Relaxed crystal structures

La4C2IBr4 (Immm), relaxed in r2SCAN+rVV10:
{"group": "Immm", "cell": {"a": 4.052, "b": 8.55, "c": 18.055}, "sites": [["La", "4g", 0, 0.304, 0], ["La", "4i", 0, 0, 0.3327], ["C", "4i", 0, 0, 0.4607], ["I", "2b", 0, 0.5, 0.5], ["Br", "8l", 0, 0.2276, 0.1665]]}

LaI (P63/mmc), relaxed in r2SCAN+rVV10:
{"group": "P6_3/mmc", "cell": {"a": 4.012, "c": 9.75}, "sites": [["La", "2c", "1/3", "2/3", 0.25], ["I", "2a", 0, 0, 0]]}

La2I3 (C2/m), relaxed in r2SCAN+rVV10:
{"group": "C2/m", "cell": {"a": 17.693, "b": 4.345, "c": 11.852, "beta": 117.7}, "sites": [["La", "4i", 0.0831, 0, 0.9493], ["La", "4i", 0.6369, 0, 0.2906], ["I", "4i", 0.7318, 0, 0.12], ["I", "4i", 0.4501, 0, 0.2741], ["I", "4i", 0.1539, 0, 0.5122]]}

La2TeI2 (P-3m1), relaxed in r2SCAN+rVV10:
{"group": "P-3m1", "cell": {"a": 4.515, "c": 10.969}, "sites": [["La", "2d", "1/3", "2/3", 0.1621], ["Te", "1a", 0, 0, 0], ["I", "2d", "1/3", "2/3", 0.6532]]}

La6Te2SI6 (P-31m), relaxed in r2SCAN+rVV10:
{"group": "P-31m", "cell": {"a": 7.721, "c": 10.837}, "sites": [["S", "1a", 0, 0, 0], ["Te", "2c", "1/3", "2/3", 0], ["La", "6k", 0.3003, 0, 0.1552], ["I", "6k", 0.6533, 0, 0.3435]]}

La3CI2 (C2/m), relaxed in r2SCAN+rVV10:
{"group": "C2/m", "cell": {"a": 7.245, "b": 12.565, "c": 8.172, "beta": 107.39}, "sites": [["La", "4i", 0.6851, 0, 0.181], ["La", "8j", 0.2501, 0.1877, 0.1838], ["C", "4g", 0, 0.3319, 0], ["I", "2a", 0, 0, 0], ["I", "2d", 0, 0.5, 0.5], ["I", "4h", 0, 0.1567, 0.5]]}

La3NI3 (P-31m), relaxed in r2SCAN+rVV10:
{"group": "P-31m", "cell": {"a": 7.02, "c": 10.753}, "sites": [["N", "2c", "1/3", "2/3", 0], ["La", "6k", 0.3531, 0, 0.1287], ["I", "6k", 0.6727, 0, 0.3379]]}

La6CNI3 (C2), relaxed in r2SCAN+rVV10:
{"group": "C2", "cell": {"a": 6.863, "b": 11.89, "c": 8.146, "beta": 106.38}, "sites": [["La", "4c", 0.707, 0, 0.1749], ["La", "4c", 0.2363, 0.1745, 0.176], ["La", "4c", 0.2329, 0.8225, 0.1752], ["C", "2a", 0, 0.3324, 0], ["N", "2a", 0, 0.6655, 0], ["I", "2b", 0, 0.4975, 0.5], ["I", "2b", 0, 0.1636, 0.5], ["I", "2b", 0, 0.8355, 0.5]]}

CaLa3CI3 (P-31m), relaxed in r2SCAN+rVV10:
{"group": "P-31m", "cell": {"a": 7.102, "c": 11.511}, "sites": [["C", "2c", "1/3", "2/3", 0], ["Ca", "2d", "1/3", "2/3", 0.5], ["La", "6k", 0.3561, 0, 0.119], ["I", "6k", 0.6805, 0, 0.3346]]}

LiLa3NI3 (P-31m), relaxed in r2SCAN+rVV10:
{"group": "P-31m", "cell": {"a": 6.941, "c": 11.049}, "sites": [["N", "2c", "1/3", "2/3", 0], ["Li", "2d", "1/3", "2/3", 0.5], ["La", "6k", 0.3538, 0, 0.1216], ["I", "6k", 0.6731, 0, 0.3413]]}

La6N2TeI2 (C2/m), relaxed in r2SCAN+rVV10:
{"group": "C2/m", "cell": {"a": 6.899, "b": 11.928, "c": 7.884, "beta": 106.77}, "sites": [["La", "4i", 0.7048, 0, 0.1803], ["La", "8j", 0.2421, 0.1737, 0.1786], ["N", "4g", 0, 0.3351, 0], ["Te", "2d", 0, 0.5, 0.5], ["I", "4h", 0, 0.1634, 0.5]]}

La2PI (P63/mmc), relaxed in r2SCAN+rVV10:
{"group": "P6_3/mmc", "cell": {"a": 4.271, "c": 15.645}, "sites": [["P", "2a", 0, 0, 0], ["La", "4f", "1/3", "2/3", 0.0978], ["I", "2d", "1/3", "2/3", 0.75]]}

La2NI (P63/mmc), relaxed in r2SCAN+rVV10:
{"group": "P6_3/mmc", "cell": {"a": 3.862, "c": 15.54}, "sites": [["N", "2a", 0, 0, 0], ["La", "4f", "1/3", "2/3", 0.086], ["I", "2d", "1/3", "2/3", 0.75]]}
